Relaxed point defects in BaNiO3 (P63/mmc)

Each is one defect in a periodic cell, named by the atoms that it adds and removes. Nearby atoms may have rearranged, and its site needn't be the most stable one. Unless it was free, the lattice is the bulk crystal's, which may come from another functional.

Ni in place of one O atom (Ba12Ni13O35, charge +1, atomic moments summing to 2.8 μB), loosely relaxed in r2SCAN:
60
Lattice="0 0 -9.5584 0 -9.7856 0 -8.4746 -4.8928 0" pbc="T T T"
Ni -5.626 -9.858 -9.542
O -1.256 -10.38 -8.382
Ba -8.469 -7.941 -8.363
Ni 0 -6.138 -8.362
O -1.671 -5.789 -8.393
O -4.098 -5.672 -8.389
O -7.216 -5.487 -8.381
O -2.783 -3.539 -8.39
Ba -5.544 -3.358 -8.374
O -6.803 -10.682 -8.329
O -4.376 -10.566 -8.328
O -5.689 -8.432 -8.33
Ba -2.929 -8.253 -8.339
Ni -2.846 -4.964 -7.177
Ni -8.473 -4.898 -7.154
Ni -5.626 -9.855 -7.117
O -4.407 -9.099 -5.955
O -1.251 -9.062 -5.979
O -2.852 -6.383 -5.973
O -7.222 -4.171 -5.979
O -4.061 -4.207 -6.011
O -1.58 -4.25 -6.011
O -5.616 -11.274 -5.913
O -6.888 -9.139 -5.949
Ba -5.695 -6.544 -5.934
Ba -2.784 -1.65 -5.93
O 0 -1.547 -5.904
Ba -8.462 -11.471 -5.54
Ni -8.474 -4.932 -4.798
Ni -2.838 -4.927 -4.804
Ni -5.631 -9.818 -4.746
O -6.871 -10.536 -3.556
O -4.381 -10.531 -3.551
O 0 -8.38 -3.598
Ba -2.858 -8.223 -3.581
Ba -8.468 -8.119 -3.591
O -7.211 -5.64 -3.606
O -4.092 -5.636 -3.612
O -1.601 -5.644 -3.605
O -2.824 -3.482 -3.61
Ba -5.618 -3.324 -3.577
O -1.26 -0.748 -3.605
O -5.647 -8.376 -3.548
Ni -5.634 -9.822 -2.356
Ni -8.473 -4.937 -2.409
Ni -2.842 -4.926 -2.416
Ba -0.005 -6.584 -1.627
O -8.473 -6.446 -1.308
O -5.619 -11.277 -1.187
O -1.25 -9.072 -1.229
Ba -5.695 -6.55 -1.227
O -2.858 -6.381 -1.249
O -7.221 -4.179 -1.229
O -4.066 -4.206 -1.207
O -1.586 -4.248 -1.211
Ba -2.78 -1.646 -1.23
O -6.891 -9.146 -1.15
O -4.411 -9.102 -1.149
Ni -8.473 -4.903 -0.052
Ni -2.848 -4.963 -0.044

Ni in place of one O atom (Ba12Ni13O35, charge -1, atomic moments summing to 1 μB), loosely relaxed in r2SCAN:
60
Lattice="0 0 -9.5584 0 -9.7856 0 -8.4746 -4.8928 0" pbc="T T T"
Ni 0.001 -9.707 -9.524
O -4.445 -10.624 -8.352
Ba -3.021 -8.278 -8.411
Ba -8.471 -8.099 -8.378
O -4.027 -5.732 -8.37
O -2.707 -3.578 -8.365
Ba -5.448 -3.384 -8.425
Ni -8.468 -11.859 -8.313
O -7.021 -10.804 -8.315
O -1.261 -10.379 -8.334
O -5.764 -8.471 -8.346
O -1.444 -5.914 -8.331
O -7.21 -5.484 -8.335
Ni -5.704 -9.912 -7.156
Ni -2.763 -5.022 -7.176
Ni -8.473 -14.585 -7.144
O -6.923 -9.135 -5.971
O -4.428 -9.108 -6.02
Ba -5.691 -6.54 -5.972
O -4.04 -4.218 -6.043
O -1.544 -4.245 -5.992
Ba -2.783 -1.647 -5.971
O -7.219 -13.93 -5.927
O -5.638 -11.29 -5.912
O -1.252 -9.037 -5.927
O -2.828 -6.4 -5.932
O -8.473 -6.407 -5.848
Ba -8.468 -11.417 -5.52
Ni -5.639 -9.799 -4.786
Ni -8.473 -4.898 -4.753
Ni -2.831 -4.908 -4.808
O -6.878 -10.497 -3.584
O -4.374 -10.495 -3.603
O -5.647 -8.329 -3.616
O 0 -8.332 -3.552
Ba -2.866 -8.175 -3.555
Ba -8.471 -8.083 -3.563
O -4.1 -5.602 -3.628
O -1.596 -5.605 -3.6
O -2.827 -3.436 -3.639
Ba -5.612 -3.277 -3.553
O -1.26 -10.489 -3.548
O -7.213 -5.596 -3.548
Ni -5.617 -9.771 -2.4
Ni -2.86 -4.876 -2.421
Ni 0 -9.778 -2.35
Ba -0.003 -6.477 -1.602
O -5.623 -11.25 -1.268
O -4.347 -9.038 -1.262
O -2.855 -6.356 -1.289
O -4.135 -4.142 -1.289
O 0 -1.499 -1.259
O -7.225 -13.91 -1.171
O -6.903 -9.09 -1.22
O -1.25 -9.017 -1.171
Ba -5.68 -6.53 -1.222
O -1.577 -4.194 -1.241
Ba -2.797 -1.632 -1.223
Ni -5.676 -9.868 -0.023
Ni -2.799 -4.975 -0.043

Ni in place of one O atom (Ba12Ni13O35, charge -3, atomic moments summing to 3 μB), loosely relaxed in r2SCAN:
60
Lattice="0 0 -9.5584 0 -9.7856 0 -8.4746 -4.8928 0" pbc="T T T"
Ni -8.472 -14.593 -9.527
Ni -8.373 -12.171 -8.371
O -7.078 -10.909 -8.362
O -4.434 -10.64 -8.36
O -1.258 -10.421 -8.362
O -5.768 -8.466 -8.359
Ba -3.013 -8.264 -8.376
O -1.316 -6.044 -8.369
O -4.03 -5.76 -8.368
O -7.207 -5.528 -8.362
O -2.689 -3.574 -8.368
Ba -5.409 -3.403 -8.382
Ba -0.002 -3.294 -8.389
Ni -8.473 -14.598 -7.195
Ni -5.691 -9.892 -7.15
Ni -2.757 -5.012 -7.165
O -7.231 -13.919 -5.974
O -6.907 -9.095 -5.952
O -1.247 -9.02 -5.98
Ba -5.682 -6.516 -5.985
Ba -2.795 -1.637 -5.984
O -5.624 -11.256 -5.883
O -4.337 -9.031 -5.896
O -2.858 -6.366 -5.883
O -1.568 -4.191 -5.945
O -4.158 -4.126 -5.889
O -0.005 -1.523 -5.838
Ba -0.018 -6.464 -5.598
Ni -5.621 -9.763 -4.772
Ni -0.005 -9.769 -4.791
Ni -2.867 -4.865 -4.783
O -6.894 -10.478 -3.582
O -4.377 -10.484 -3.576
O -1.272 -10.461 -3.583
O -5.656 -8.302 -3.576
O -0.008 -8.302 -3.584
Ba -2.871 -8.162 -3.594
O -7.215 -5.569 -3.584
O -4.113 -5.593 -3.589
O -1.593 -5.586 -3.59
O -2.83 -3.401 -3.588
Ba -5.618 -3.268 -3.595
Ba -0.003 -3.154 -3.593
Ni -5.626 -9.765 -2.386
Ni -0.005 -9.772 -2.374
Ni -2.867 -4.865 -2.397
Ba -0.022 -6.468 -1.582
O -5.629 -11.258 -1.276
O -4.345 -9.034 -1.257
O -2.859 -6.366 -1.298
O -4.157 -4.126 -1.29
O -0.004 -1.531 -1.334
O -7.231 -13.92 -1.191
O -6.915 -9.098 -1.205
O -1.247 -9.022 -1.184
Ba -5.683 -6.516 -1.207
O -1.566 -4.192 -1.232
Ba -2.795 -1.636 -1.207
Ni -5.696 -9.895 -0.008
Ni -2.757 -5.012 -0.014
